Relaxed structures: KMg2Cd2As3

In KMg2Cd2As3, every As atom was replaced by P, Sb or Bi. Each began in the structure of KMg2Cd2As3, and the atoms and the lattice relaxed within its symmetry.

KMg2Cd2As3 (R-3m), relaxed in PBEsol+D3(BJ) (VASP):
{"group": "R-3m", "cell": {"a": 4.364, "c": 34.652}, "sites": [["As", "3b", 0, 0, 0.5], ["As", "6c", 0, 0, 0.2732], ["Cd", "6c", 0, 0, 0.4124], ["K", "3a", 0, 0, 0], ["Mg", "6c", 0, 0, 0.199]]}

KMg2Cd2As3 (R-3m), relaxed in TM (VASP):
{"group": "R-3m", "cell": {"a": 4.419, "c": 35.285}, "sites": [["As", "3b", 0, 0, 0.5], ["As", "6c", 0, 0, 0.2719], ["Cd", "6c", 0, 0, 0.4131], ["K", "3a", 0, 0, 0], ["Mg", "6c", 0, 0, 0.1987]]}

KMg2Cd2As3 (R-3m), relaxed in r2SCAN+D4+SOC (our DFT code):
{"group": "R-3m", "cell": {"a": 4.432, "c": 35.673}, "sites": [["As", "3b", 0, 0, 0.5], ["As", "6c", 0, 0, 0.2708], ["Cd", "6c", 0, 0, 0.4119], ["K", "3a", 0, 0, 0], ["Mg", "6c", 0, 0, 0.1983]]}

KMg2Cd2As3 (R-3m), relaxed in HISS (our DFT code):
{"group": "R-3m", "cell": {"a": 4.437, "c": 36.178}, "sites": [["As", "3b", 0, 0, 0.5], ["As", "6c", 0, 0, 0.2694], ["Cd", "6c", 0, 0, 0.412], ["K", "3a", 0, 0, 0], ["Mg", "6c", 0, 0, 0.1979]]}

KMg2Cd2P3 (R-3m), relaxed in PBEsol (our DFT code):
{"group": "R-3m", "cell": {"a": 4.285, "c": 35.048}, "sites": [["Cd", "6c", 0, 0, 0.4114], ["K", "3a", 0, 0, 0], ["Mg", "6c", 0, 0, 0.198], ["P", "3b", 0, 0, 0.5], ["P", "6c", 0, 0, 0.2697]]}

KMg2Cd2P3 (R-3m), relaxed in PBEsol+D3(BJ) (VASP):
{"group": "R-3m", "cell": {"a": 4.24, "c": 34.089}, "sites": [["Cd", "6c", 0, 0, 0.4112], ["K", "3a", 0, 0, 0], ["Mg", "6c", 0, 0, 0.1983], ["P", "3b", 0, 0, 0.5], ["P", "6c", 0, 0, 0.2714]]}

KMg2Cd2P3 (R-3m), relaxed in r2SCAN+D4+SOC (our DFT code):
{"group": "R-3m", "cell": {"a": 4.304, "c": 35.081}, "sites": [["Cd", "6c", 0, 0, 0.4105], ["K", "3a", 0, 0, 0], ["Mg", "6c", 0, 0, 0.1978], ["P", "3b", 0, 0, 0.5], ["P", "6c", 0, 0, 0.2693]]}

KMg2Cd2P3 (R-3m), relaxed in HISS (our DFT code):
{"group": "R-3m", "cell": {"a": 4.306, "c": 35.494}, "sites": [["Cd", "6c", 0, 0, 0.4107], ["K", "3a", 0, 0, 0], ["Mg", "6c", 0, 0, 0.1975], ["P", "3b", 0, 0, 0.5], ["P", "6c", 0, 0, 0.2681]]}

KMg2Cd2P3 (R-3m), relaxed in LDA (CP2K):
{"group": "R-3m", "cell": {"a": 4.264, "c": 34.527}, "sites": [["Cd", "6c", 0, 0, 0.4096], ["K", "3a", 0, 0, 0], ["Mg", "6c", 0, 0, 0.1988], ["P", "3b", 0, 0, 0.5], ["P", "6c", 0, 0, 0.2717]]}

KMg2Cd2Sb3 (R-3m), relaxed in PBEsol (our DFT code):
{"group": "R-3m", "cell": {"a": 4.69, "c": 37.619}, "sites": [["Cd", "6c", 0, 0, 0.4142], ["K", "3a", 0, 0, 0], ["Mg", "6c", 0, 0, 0.1988], ["Sb", "3b", 0, 0, 0.5], ["Sb", "6c", 0, 0, 0.2724]]}

KMg2Cd2Sb3 (R-3m), relaxed in PBEsol+D3(BJ) (VASP):
{"group": "R-3m", "cell": {"a": 4.626, "c": 36.459}, "sites": [["Cd", "6c", 0, 0, 0.4137], ["K", "3a", 0, 0, 0], ["Mg", "6c", 0, 0, 0.1994], ["Sb", "3b", 0, 0, 0.5], ["Sb", "6c", 0, 0, 0.2748]]}

KMg2Cd2Sb3 (R-3m), relaxed in r2SCAN+D4+SOC (our DFT code):
{"group": "R-3m", "cell": {"a": 4.715, "c": 37.667}, "sites": [["Cd", "6c", 0, 0, 0.4133], ["K", "3a", 0, 0, 0], ["Mg", "6c", 0, 0, 0.1985], ["Sb", "3b", 0, 0, 0.5], ["Sb", "6c", 0, 0, 0.2721]]}

KMg2Cd2Sb3 (R-3m), relaxed in HSE06 (our DFT code):
{"group": "R-3m", "cell": {"a": 4.739, "c": 38.185}, "sites": [["Cd", "6c", 0, 0, 0.4136], ["K", "3a", 0, 0, 0], ["Mg", "6c", 0, 0, 0.1981], ["Sb", "3b", 0, 0, 0.5], ["Sb", "6c", 0, 0, 0.271]]}

KMg2Cd2Sb3 (R-3m), relaxed in HISS (our DFT code):
{"group": "R-3m", "cell": {"a": 4.724, "c": 38.216}, "sites": [["Cd", "6c", 0, 0, 0.4132], ["K", "3a", 0, 0, 0], ["Mg", "6c", 0, 0, 0.1981], ["Sb", "3b", 0, 0, 0.5], ["Sb", "6c", 0, 0, 0.2706]]}

KMg2Cd2Sb3 (R-3m), relaxed in LDA (CP2K):
{"group": "R-3m", "cell": {"a": 4.656, "c": 36.886}, "sites": [["Cd", "6c", 0, 0, 0.4126], ["K", "3a", 0, 0, 0], ["Mg", "6c", 0, 0, 0.1998], ["Sb", "3b", 0, 0, 0.5], ["Sb", "6c", 0, 0, 0.2746]]}

KMg2Cd2Bi3 (R-3m), relaxed in PBEsol (our DFT code):
{"group": "R-3m", "cell": {"a": 4.806, "c": 38.127}, "sites": [["Bi", "3b", 0, 0, 0.5], ["Bi", "6c", 0, 0, 0.2738], ["Cd", "6c", 0, 0, 0.4156], ["K", "3a", 0, 0, 0], ["Mg", "6c", 0, 0, 0.1991]]}

KMg2Cd2Bi3 (R-3m), relaxed in PBEsol+D3(BJ) (VASP):
{"group": "R-3m", "cell": {"a": 4.732, "c": 36.773}, "sites": [["Bi", "3b", 0, 0, 0.5], ["Bi", "6c", 0, 0, 0.2765], ["Cd", "6c", 0, 0, 0.4145], ["K", "3a", 0, 0, 0], ["Mg", "6c", 0, 0, 0.1999]]}

KMg2Cd2Bi3 (R-3m), relaxed in TM (VASP):
{"group": "R-3m", "cell": {"a": 4.797, "c": 37.726}, "sites": [["Bi", "3b", 0, 0, 0.5], ["Bi", "6c", 0, 0, 0.2749], ["Cd", "6c", 0, 0, 0.4159], ["K", "3a", 0, 0, 0], ["Mg", "6c", 0, 0, 0.1996]]}

KMg2Cd2Bi3 (R-3m), relaxed in r2SCAN+D4+SOC (our DFT code):
{"group": "R-3m", "cell": {"a": 4.83, "c": 38.11}, "sites": [["Bi", "3b", 0, 0, 0.5], ["Bi", "6c", 0, 0, 0.2738], ["Cd", "6c", 0, 0, 0.415], ["K", "3a", 0, 0, 0], ["Mg", "6c", 0, 0, 0.1991]]}

KMg2Cd2Bi3 (R-3m), relaxed in HSE06 (our DFT code):
{"group": "R-3m", "cell": {"a": 4.838, "c": 38.807}, "sites": [["Bi", "3b", 0, 0, 0.5], ["Bi", "6c", 0, 0, 0.2724], ["Cd", "6c", 0, 0, 0.4151], ["K", "3a", 0, 0, 0], ["Mg", "6c", 0, 0, 0.199]]}

KMg2Cd2Bi3 (R-3m), relaxed in HISS (our DFT code):
{"group": "R-3m", "cell": {"a": 4.82, "c": 38.798}, "sites": [["Bi", "3b", 0, 0, 0.5], ["Bi", "6c", 0, 0, 0.2721], ["Cd", "6c", 0, 0, 0.4149], ["K", "3a", 0, 0, 0], ["Mg", "6c", 0, 0, 0.1989]]}

KMg2Cd2P3 (R-3m), held on the lattice of KMg2Cd2As3, relaxed in r2SCAN (our DFT code):
{"group": "R-3m", "cell": {"a": 4.448, "c": 35.94}, "sites": [["Cd", "6c", 0, 0, 0.411], ["K", "3a", 0, 0, 0], ["Mg", "6c", 0, 0, 0.197], ["P", "3b", 0, 0, 0.5], ["P", "6c", 0, 0, 0.2672]]}

KMg2Cd2P3 (R-3m), held on the lattice of KMg2Cd2As3, relaxed in PBEsol (our DFT code):
{"group": "R-3m", "cell": {"a": 4.416, "c": 35.665}, "sites": [["Cd", "6c", 0, 0, 0.4117], ["K", "3a", 0, 0, 0], ["Mg", "6c", 0, 0, 0.1972], ["P", "3b", 0, 0, 0.5], ["P", "6c", 0, 0, 0.2678]]}

KMg2Cd2P3 (R-3m), held on the lattice of KMg2Cd2As3, relaxed in PBEsol+D3(BJ) (VASP):
{"group": "R-3m", "cell": {"a": 4.365, "c": 34.652}, "sites": [["Cd", "6c", 0, 0, 0.4113], ["K", "3a", 0, 0, 0], ["Mg", "6c", 0, 0, 0.1976], ["P", "3b", 0, 0, 0.5], ["P", "6c", 0, 0, 0.2697]]}

KMg2Cd2P3 (R-3m), held on the lattice of KMg2Cd2As3, relaxed in r2SCAN+D4+SOC (our DFT code):
{"group": "R-3m", "cell": {"a": 4.432, "c": 35.674}, "sites": [["Cd", "6c", 0, 0, 0.4108], ["K", "3a", 0, 0, 0], ["Mg", "6c", 0, 0, 0.1971], ["P", "3b", 0, 0, 0.5], ["P", "6c", 0, 0, 0.2676]]}

KMg2Cd2P3 (R-3m), held on the lattice of KMg2Cd2As3, relaxed in HSE06 (our DFT code):
{"group": "R-3m", "cell": {"a": 4.455, "c": 36.18}, "sites": [["Cd", "6c", 0, 0, 0.4117], ["K", "3a", 0, 0, 0], ["Mg", "6c", 0, 0, 0.1968], ["P", "3b", 0, 0, 0.5], ["P", "6c", 0, 0, 0.2665]]}

KMg2Cd2P3 (R-3m), held on the lattice of KMg2Cd2As3, relaxed in HISS (our DFT code):
{"group": "R-3m", "cell": {"a": 4.437, "c": 36.177}, "sites": [["Cd", "6c", 0, 0, 0.4112], ["K", "3a", 0, 0, 0], ["Mg", "6c", 0, 0, 0.1968], ["P", "3b", 0, 0, 0.5], ["P", "6c", 0, 0, 0.2663]]}

KMg2Cd2P3 (R-3m), held on the lattice of KMg2Cd2As3, relaxed in LDA (CP2K):
{"group": "R-3m", "cell": {"a": 4.388, "c": 34.988}, "sites": [["Cd", "6c", 0, 0, 0.4097], ["K", "3a", 0, 0, 0], ["Mg", "6c", 0, 0, 0.1981], ["P", "3b", 0, 0, 0.5], ["P", "6c", 0, 0, 0.2701]]}
